Relaxed structures: amorphous Sb23Ge14Te56Se7

A learned potential made each cell by melting and quenching, and DFT then relaxed it at 0 K.

A cell of the glass, with its volume free (Ge14Sb22Se7Te55), relaxed in r2SCAN+rVV10:
98
Lattice="14.9716 0 0 0 14.9716 0 0 0 14.9716" pbc="T T T"
Te 12.178 7.77 0.173
Sb 7.929 12.737 0.244
Te 1.998 3.047 0.425
Te 8.69 6.849 0.689
Sb 8.511 1.664 1.009
Te 14.107 11.61 1.121
Se 1.907 14.309 1.183
Se 3.517 10.868 1.346
Ge 7.012 5.016 1.53
Te 10.888 13.967 1.522
Te 5.763 14.346 1.527
Sb 12.591 1.478 1.637
Se 13.763 4.21 1.638
Sb 11.004 5.294 1.849
Te 4.905 6.36 2.087
Te 10.827 9.303 2.087
Te 7.259 10.33 2.082
Ge 1.561 12.142 2.053
Te 1.135 7.942 2.25
Ge 5.306 11.961 2.589
Ge 12.901 10.425 3.203
Te 8.505 3.785 3.256
Ge 14.421 4.478 3.892
Te 0.087 0.507 3.958
Ge 14.265 8.486 4.025
Te 2.021 4.714 4.191
Te 4.642 1.713 4.509
Te 8.344 14.867 4.478
Te 1.517 11.727 4.582
Sb 8.127 12.008 4.821
Ge 4.881 5.852 4.853
Te 12.89 6.379 4.87
Te 12.094 12.189 4.9
Te 11.281 2.188 4.954
Te 4.071 8.425 5.12
Ge 13.839 2.44 5.171
Te 5.271 12.224 5.188
Se 7.351 6.287 5.37
Te 10.139 8.602 5.89
Sb 7.276 8.821 5.908
Ge 14.635 13.538 5.897
Te 0.303 9.42 6.259
Sb 6.195 0.39 6.362
Sb 2.658 1.907 6.59
Sb 10.711 14.88 6.593
Te 7.937 2.714 6.785
Te 1.17 5.487 6.93
Te 2.314 14.163 7.215
Te 14.43 2.632 7.697
Ge 4.283 8.154 7.699
Sb 10.79 10.63 7.746
Te 8.4 12.168 7.66
Te 13.338 0.098 8.079
Te 3.641 5.614 8.181
Te 10.207 5.59 8.29
Te 13.432 8.238 8.265
Sb 7.41 5.178 8.405
Te 2.613 9.953 8.611
Te 9.21 1.193 8.687
Te 6.728 8.589 8.726
Te 4.425 2.022 8.905
Se 14.712 11.717 9.21
Te 14.379 5.917 9.484
Se 5.115 13.135 9.78
Te 9.824 9.099 10.006
Te 10.999 13.305 10.122
Sb 3.055 14.734 10.056
Ge 14.721 9.518 10.259
Ge 10.269 4.417 10.661
Te 11.824 2.311 10.844
Te 7.717 3.693 10.889
Sb 4.055 11.048 10.932
Sb 1.578 7.505 11.009
Sb 8.971 11.557 11.127
Te 0.845 2.539 11.16
Sb 13.542 12.686 11.335
Te 6.714 7.551 12.092
Te 12.933 10.027 12.136
Te 1.89 12.371 12.204
Se 10.697 6.06 12.312
Te 4.072 4.992 12.517
Te 4.484 0.777 12.701
Sb 13.632 3.112 12.904
Ge 2.772 2.757 12.968
Ge 8.36 5.591 13.143
Te 0.016 6.341 13.121
Te 6.174 11.503 13.247
Te 8.396 0.072 13.296
Te 2.932 8.862 13.423
Te 10.156 11.2 13.708
Sb 11.059 13.986 13.672
Te 13.99 0.659 14.248
Sb 5.697 8.881 14.342
Sb 3.745 13.381 14.364
Te 6.494 3.196 14.721
Sb 2.5 5.837 14.747
Sb 14.868 8.929 14.807
Te 10.768 3.153 14.875

A cell of the glass, with its volume free (Ge14Sb24Se7Te57), relaxed in r2SCAN+rVV10:
102
Lattice="15.2642 0 0 0 15.2642 0 0 0 15.2642" pbc="T T T"
Te 5.057 6.419 0.154
Te 7.512 2.184 0.292
Sb 2.891 8.509 0.688
Te 2.419 12.827 0.731
Te 3.311 1.539 0.845
Sb 7.594 8.059 0.826
Te 11.755 0.138 1.017
Sb 10.944 11.832 1.192
Ge 14.276 0.636 1.324
Te 11.359 5.033 1.262
Sb 4.915 14.197 1.321
Te 0.054 10.104 1.358
Se 14.902 2.905 1.928
Te 10.51 9.045 1.898
Te 7.92 0.213 2.337
Te 6.145 11.433 2.277
Te 1.404 6.217 2.376
Sb 14.214 7.667 2.431
Te 5.089 3.488 2.719
Ge 12.913 3.814 2.919
Ge 2.313 1.115 3.203
Te 8.111 6.428 3.176
Te 3.93 9.551 3.335
Te 0.26 14.701 3.271
Te 13.166 12.047 3.806
Sb 0.648 11.218 3.939
Te 11.144 2.238 4.024
Te 5.611 5.895 4.18
Sb 9.05 9.452 4.311
Te 4.068 14.737 4.278
Sb 6.346 1.427 4.36
Te 9.509 12.323 4.426
Ge 2.225 7.745 4.458
Te 2.258 3.25 4.787
Te 13.788 5.249 4.919
Sb 6.698 12.513 4.861
Sb 10.511 4.785 5.196
Te 15.182 8.827 5.307
Sb 14.912 2.616 5.766
Se 8.068 3.865 5.843
Te 11.241 8.382 5.823
Sb 13.089 13.827 6.046
Se 6.639 10.437 6.437
Te 9.217 0.129 6.526
Te 3.05 6.404 6.615
Se 15.213 12.645 6.914
Te 1.603 0.578 7.067
Se 5.313 2.823 7.211
Sb 4.132 10.25 7.228
Ge 9.04 2.539 7.564
Te 11.233 12.223 7.568
Sb 4.908 0.271 7.781
Te 11.114 4.197 7.981
Sb 0.621 6.755 8.103
Se 3.609 12.692 8.145
Te 14.973 3.739 8.347
Ge 10.485 8.237 8.342
Sb 13.713 10.357 8.284
Te 7.503 14.25 8.325
Ge 2.229 2.746 8.66
Te 6.784 6.296 8.69
Te 1.268 9.641 8.815
Ge 9.387 6.13 8.99
Ge 6.12 3.797 9.24
Sb 0.532 14.24 9.164
Te 8.977 10.018 9.288
Te 13.297 0.382 9.373
Te 12.76 7.907 9.604
Te 5.14 9.496 9.815
Ge 12.066 13.368 9.777
Te 8.218 2.487 10.026
Te 2.396 6.123 10.261
Ge 4.772 12.306 10.315
Sb 4.495 0.459 10.719
Te 13.875 11.739 10.768
Te 1.734 1.197 10.922
Sb 4.442 3.332 11.301
Se 9.865 5.954 11.285
Sb 2.601 9.172 11.358
Te 10.042 13.371 11.412
Te 13.751 4.798 11.646
Te 2.343 12.125 11.761
Sb 10.817 10.667 11.935
Ge 0.736 5.917 12.309
Ge 8.277 7.567 12.295
Sb 5.606 6.482 12.573
Te 11.223 2.086 12.66
Te 6.736 3.911 12.848
Te 0.411 8.239 13.437
Te 8.346 10.312 13.361
Sb 12.441 14.882 13.534
Te 8.888 0.842 13.571
Te 5.679 13.899 13.712
Ge 3.815 12.153 13.936
Te 4.831 9.778 14.049
Te 15.182 0.484 14.14
Te 1.712 4.265 14.075
Te 12.556 11.193 14.24
Sb 14.218 3.647 14.251
Te 9.025 6.285 14.521
Te 13.338 6.537 15.104
Te 8.606 12.561 15.086

A cell of the glass, with its volume free (Ge14Sb22Se7Te55), relaxed in r2SCAN+rVV10:
98
Lattice="14.8219 0 0 0 14.8219 0 0 0 14.8219" pbc="T T T"
Te 4.085 12.63 0.011
Te 0.133 3.13 0.111
Te 3.894 5.555 0.253
Te 7.725 13.869 0.549
Te 4.142 1.657 0.748
Te 0.262 7.71 0.825
Sb 12.418 13 1
Te 7.46 9.793 1.076
Te 11.585 2.777 1.16
Se 7.902 6.019 1.166
Te 0.742 11.284 1.299
Sb 1.201 0.706 1.488
Sb 12.342 7.706 1.516
Sb 7.249 3.481 1.602
Sb 0.763 5.234 2.248
Sb 5.844 12.593 2.219
Sb 5.497 7.761 2.838
Se 9.844 12.248 2.778
Te 13.305 0.063 2.987
Te 9.546 2.621 3.036
Te 2.247 13.14 3.309
Te 3.549 9.809 3.44
Te 12.98 4.959 3.524
Te 5.819 0.362 3.584
Te 13.148 9.515 3.583
Te 1.979 2.38 3.663
Te 4.869 5.172 4.073
Te 9.692 8.511 4.224
Ge 11.008 10.84 4.204
Te 1.247 7.341 4.646
Sb 14.523 12.879 4.731
Ge 3.461 0.357 4.804
Te 7.012 8.979 4.913
Sb 10.39 14.402 5.008
Ge 14.27 2.135 5.089
Se 10.384 5.138 5.643
Ge 14.03 6.045 5.684
Sb 7.063 5.442 5.926
Te 7.599 2.615 6.005
Ge 3.342 10.235 6.055
Te 11.705 12.208 6.339
Sb 2.997 5.946 6.453
Ge 10.443 7.276 6.549
Te 7.971 13.987 6.506
Te 0.192 0.004 6.711
Te 3.716 2.161 6.792
Te 11.685 1.447 6.909
Te 0.237 3.978 6.929
Te 4.612 12.4 6.938
Te 0.947 10.468 7.071
Te 12.851 7.774 7.322
Te 4.572 8.271 7.296
Te 8.398 10.667 7.648
Sb 9.788 3.302 7.9
Ge 5.992 2.172 8.274
Te 5.797 4.965 8.427
Te 8.673 7.945 8.357
Se 1.257 6.675 8.547
Sb 2.232 13.034 8.704
Sb 9.159 13.661 9.074
Sb 5.829 11.042 9.396
Sb 2.344 8.953 9.588
Te 2.847 1.018 9.692
Se 12.095 4.313 9.677
Te 13.96 12.403 9.904
Sb 14.304 2.886 9.983
Sb 2.891 5.041 10.01
Te 9.058 1.511 10.193
Te 6.587 13.615 10.219
Te 12.206 14.548 10.414
Te 11.217 9.198 10.599
Ge 13.411 6.97 10.799
Te 8.801 5.434 10.96
Te 3.282 11.687 10.986
Se 3.955 7.127 11.206
Se 5.08 3.382 11.561
Te 0.59 4.901 11.779
Te 0.335 8.945 11.759
Ge 10.904 3.801 11.864
Te 7.359 10.027 12.06
Sb 12.907 10.925 12.225
Te 13.46 1.402 12.298
Te 2.426 0.284 12.385
Te 10.516 12.878 12.454
Ge 6.937 4.495 12.584
Sb 10.031 7.844 12.805
Te 12.251 6.034 13.189
Ge 2.332 7.143 13.26
Sb 2.869 3.117 13.447
Sb 5.196 0.003 13.485
Te 8.148 2.606 13.887
Ge 6.033 8.773 13.944
Ge 8.582 11.564 14.128
Ge 6.273 6.266 14.21
Te 3.527 9.36 14.211
Te 14.798 13.079 14.153
Te 11.055 0.368 14.524
Te 11.307 9.819 14.708

A cell of the glass, with its volume free (Ge14Sb24Se7Te57), relaxed in r2SCAN+rVV10:
102
Lattice="15.1595 0 0 0 15.1595 0 0 0 15.1595" pbc="T T T"
Te 10.223 13.465 0.103
Te 4.683 2.589 0.452
Sb 8.314 5.167 0.805
Te 5.914 6.795 0.793
Te 11.393 7.527 0.861
Se 6.244 13.616 0.984
Te 8.228 9.932 1.245
Sb 14.842 4.105 1.303
Te 13.918 13.877 1.355
Ge 4.575 11.96 1.53
Ge 8.295 12.518 1.603
Te 7.279 2.705 1.679
Se 14.973 8.11 2.009
Sb 0.973 1.374 2.125
Sb 1.551 6.124 2.324
Te 2.682 13.706 2.388
Te 10.916 0.993 2.595
Te 12.434 4.705 2.589
Sb 1.717 9.752 2.601
Ge 0.414 12.247 2.667
Te 12.391 10.58 2.856
Sb 10.033 8.27 3.406
Te 2.972 2.876 3.485
Te 5.342 10.439 3.512
Te 8.753 5.683 3.577
Sb 12.446 13.327 3.779
Sb 8.47 0.314 4.038
Te 8.972 12.699 4.105
Ge 12.169 2.631 4.162
Te 4.542 6.358 4.382
Te 0.252 5.796 4.923
Se 14.809 12.749 4.909
Te 5.391 14.649 4.979
Te 14.39 1.59 5.134
Sb 3.617 12.036 5.162
Te 11.951 7.229 5.274
Ge 1.196 3.387 5.388
Te 1.772 9.687 5.449
Sb 13.323 9.716 5.431
Te 7.807 9.141 5.725
Te 10.529 3.404 6.145
Sb 6.776 6.402 6.116
Sb 2.732 6.741 6.51
Te 6.604 3.117 6.646
Ge 4.275 1.596 6.776
Sb 9.416 0.504 6.88
Te 11.959 14.533 6.915
Te 11.25 10.891 7.069
Te 1.875 14.309 7.209
Ge 5.909 13.69 7.325
Sb 9.913 8.408 7.48
Te 2.513 3.891 7.641
Se 4.651 11.641 7.604
Te 12.706 4.006 7.773
Te 8.319 12.92 7.803
Te 5.149 7.553 8.196
Se 14.619 8.731 8.508
Te 0.105 0.628 8.799
Te 5.2 0.307 9.175
Te 8.648 5.657 9.28
Te 14.105 12.299 9.328
Ge 3.257 13.38 9.34
Sb 6.804 3.46 9.493
Sb 14.602 6.315 9.485
Te 4.478 5.125 9.818
Ge 12.185 14.422 9.79
Te 8.781 9.636 9.885
Te 9.657 1.321 10.03
Sb 12.669 9.873 9.961
Sb 11.438 3.961 10.398
Sb 8.036 13.707 10.649
Te 14.07 2.92 11.01
Ge 7.807 7.521 11.004
Te 2.402 10.665 11.039
Te 10.562 12.486 10.995
Te 12.362 6.704 11.176
Se 1.284 6.972 11.18
Te 1.507 14.916 11.227
Te 6.381 11.317 11.344
Ge 0.517 12.441 11.443
Te 3.564 2.77 11.459
Te 5.239 7.737 11.935
Ge 10.192 1.074 12.585
Ge 4.141 11.898 12.617
Te 13.601 9.359 12.715
Te 7.44 3.933 12.77
Sb 1.163 4.936 12.816
Te 12.386 14.864 12.933
Sb 5.693 1.706 13.023
Te 9.186 7.367 13.271
Te 10.785 3.385 13.648
Te 14.411 11.878 13.64
Te 3.283 14.158 13.598
Sb 13.416 2.313 13.732
Te 8.256 14.876 13.748
Sb 4.793 5.336 13.755
Ge 6.57 8.88 14.118
Te 13.863 5.554 14.182
Se 2.448 6.466 14.54
Sb 10.459 9.687 14.497
Te 1.812 1.995 14.627
Te 4.018 10.214 14.714

A cell of the glass, with its volume free (Ge14Sb22Se7Te55), relaxed in r2SCAN+rVV10:
98
Lattice="14.893 0 0 0 14.893 0 0 0 14.893" pbc="T T T"
Te 12.609 3.027 0.054
Te 12.161 10.844 0.156
Te 6.441 14.192 0.514
Te 3.203 11.726 0.73
Se 9.286 2.03 0.837
Te 13.561 6.226 1.155
Te 12.884 14.147 1.3
Sb 10.706 6.208 1.524
Te 4.035 7.587 1.516
Te 7.32 10.113 1.485
Te 4.803 3.095 1.673
Te 0.237 8.431 1.955
Sb 3.759 14.236 1.996
Ge 8.149 0.447 2.148
Ge 14.781 1.139 2.148
Te 7.378 5.65 2.366
Ge 0.495 11.68 2.597
Sb 4.273 10.184 2.905
Se 9.434 13.493 2.98
Ge 7.857 8.14 3.204
Te 1.955 3.57 3.283
Ge 7.606 12.006 3.349
Sb 4.316 5.551 3.493
Te 10.505 8.269 3.507
Te 11.171 3.885 3.717
Te 1.189 14.138 3.733
Te 12.822 11.366 3.963
Ge 8.624 4.045 4.193
Te 5.362 13.091 4.207
Se 12.056 0.378 4.261
Te 7.294 1.71 4.334
Te 1.858 10.348 4.526
Te 14.43 4.081 4.615
Te 13.984 7.391 4.905
Sb 3.471 1.88 5.241
Te 6.584 8.828 5.394
Ge 11.232 6.445 5.643
Te 8.43 10.899 5.588
Sb 13.339 13.576 5.757
Te 3.14 7.248 5.928
Sb 12.131 2.251 6.054
Te 5.406 3.723 6.341
Sb 13.725 9.888 6.307
Te 8.525 5.52 6.418
Te 1.267 1.993 6.967
Sb 0.558 6.134 6.969
Te 9.532 1.46 7.317
Te 11.269 8.773 7.338
Te 11.207 12.483 7.345
Te 4.816 14.749 7.51
Se 1.401 12.779 7.604
Ge 4.264 5.649 7.681
Te 12.462 4.865 7.987
Te 4.223 10.341 8.036
Ge 2.325 14.886 8.274
Te 13.382 0.701 8.44
Sb 9.739 4.113 8.747
Te 0.496 8.426 8.693
Se 6.019 6.754 8.909
Te 8.684 10.6 9.206
Sb 10.731 14.559 9.233
Te 7.739 13.267 9.315
Te 6.191 1.166 9.544
Te 2.487 4.852 9.496
Ge 12.505 7.562 9.539
Ge 13.662 3.116 9.846
Ge 4.563 8.467 9.808
Sb 0.024 12.863 9.87
Te 9.887 6.829 10.364
Sb 4.12 11.914 10.378
Te 1.711 0.076 10.794
Sb 2.279 7.396 10.835
Te 11.275 2.582 11.066
Sb 5.303 4.177 11.116
Te 12.555 10.018 11.101
Te 1.62 10.968 11.378
Sb 9.737 10.014 11.731
Te 13.766 5.768 11.786
Te 5.499 9.872 11.824
Sb 7.183 13.576 12.108
Se 8.232 1.064 12.159
Sb 11.019 5.223 12.44
Se 13.35 14.205 12.4
Te 4.324 1.885 12.473
Te 7.863 4.373 12.652
Sb 14.601 3.166 13.003
Te 4.345 6.093 12.994
Te 9.524 12.451 13.218
Te 7.072 6.936 13.481
Sb 13.081 8.541 13.633
Sb 11.499 0.545 13.89
Ge 7.051 1.984 14.23
Te 9.991 7.835 14.249
Te 0.991 9.072 14.228
Sb 14.278 12.538 14.288
Te 1.473 4.832 14.415
Ge 3.093 2.785 14.617
Te 1.532 0.664 14.821

A cell of the glass, with its volume free (Ge14Sb24Se7Te57), relaxed in r2SCAN+rVV10:
102
Lattice="15.314 0 0 0 15.314 0 0 0 15.314" pbc="T T T"
Te 12.981 2.857 0.001
Sb 4.546 4.62 0.031
Te 4.674 8.607 0.168
Te 0.573 9.293 0.618
Te 3.028 2.255 0.756
Te 4.003 12.837 0.753
Te 0.487 13.517 0.814
Te 9.863 7.363 1.131
Te 11.691 11.953 1.118
Te 9.25 2.494 1.571
Sb 9.125 13.75 1.639
Se 6.564 4.761 1.655
Sb 11.389 4.501 1.755
Sb 12.364 8.509 1.781
Te 6.652 0.182 1.854
Ge 2.804 8.726 2.022
Te 8.36 9.681 2.267
Ge 0.712 11.326 2.256
Te 13.951 6.122 2.366
Te 0.977 2.951 2.496
Sb 14.133 15.262 2.466
Sb 10.803 0.522 2.817
Ge 5.428 13.369 2.86
Ge 1.856 6.573 3.043
Sb 5.988 6.871 3.141
Ge 12.967 12.906 3.197
Se 2.798 10.892 3.28
Te 7.379 12.073 3.945
Se 14.412 11.174 3.959
Te 11.708 3.788 4.459
Ge 9.242 8.625 4.494
Sb 2.282 1.583 4.64
Te 3.928 5.525 4.587
Te 11.825 8.761 4.56
Se 3.935 13.936 4.644
Sb 8.885 3.172 4.724
Te 0.857 8.378 4.818
Te 0.175 14.931 4.876
Te 8.045 6.321 5.005
Se 11.394 12.795 5.002
Te 9.132 0.323 5.117
Te 5.556 2.341 5.101
Se 5.112 9.413 5.07
Sb 5.871 15.053 6.065
Te 14.708 6.576 6.377
Sb 3.408 7.837 6.502
Te 8.888 10.052 6.661
Te 1.483 3.036 6.961
Ge 12.514 13.514 7.029
Te 12.818 0.816 7.09
Ge 6.34 9.613 7.084
Se 9.322 3.481 7.359
Sb 10.858 6.758 7.552
Te 14.652 12.153 7.835
Sb 4.157 3.084 7.881
Te 1.804 13.992 7.926
Sb 10.097 1.119 7.953
Te 12.759 4.728 8.204
Te 5.756 11.921 8.21
Te 5.747 7.349 8.279
Te 1.296 6.417 8.437
Te 12.536 8.908 8.397
Te 4.415 0.287 8.478
Te 1.674 9.178 8.84
Te 10.673 12.998 8.861
Te 8.983 6.593 9.645
Ge 10.914 10.453 9.763
Te 0.712 0.281 9.875
Te 7.199 3.009 9.932
Sb 3.543 11.46 9.972
Sb 8.332 9.803 10.452
Sb 13.655 13.06 10.609
Te 3.074 3.64 10.65
Ge 4.107 7.236 10.71
Te 11.315 1.956 10.754
Ge 12.254 4.486 10.784
Te 8.053 12.639 11.112
Ge 5.442 3.844 11.642
Sb 14.882 7.083 11.566
Te 14.782 4.247 11.663
Te 5.029 9.665 11.65
Te 12.527 10.738 11.849
Te 4.267 13.709 11.792
Sb 10.75 6.635 11.891
Ge 1.72 14.342 11.931
Te 0.594 11.991 12.013
Sb 8.882 2.374 12.171
Te 6.09 6.271 12.304
Te 2.025 6.991 13.019
Te 8.96 8.973 13.034
Sb 9.581 12.219 13.433
Te 13.223 14.731 13.471
Te 0.434 0.677 13.6
Te 9.448 4.776 13.553
Sb 2.854 9.655 13.632
Te 5.755 2.507 13.913
Te 13.257 7.14 13.955
Te 9.572 14.964 14.339
Ge 13.831 12.268 14.558
Sb 6.069 14.21 14.604
Te 7.196 11.669 14.872
Sb 14.751 5.032 15.135
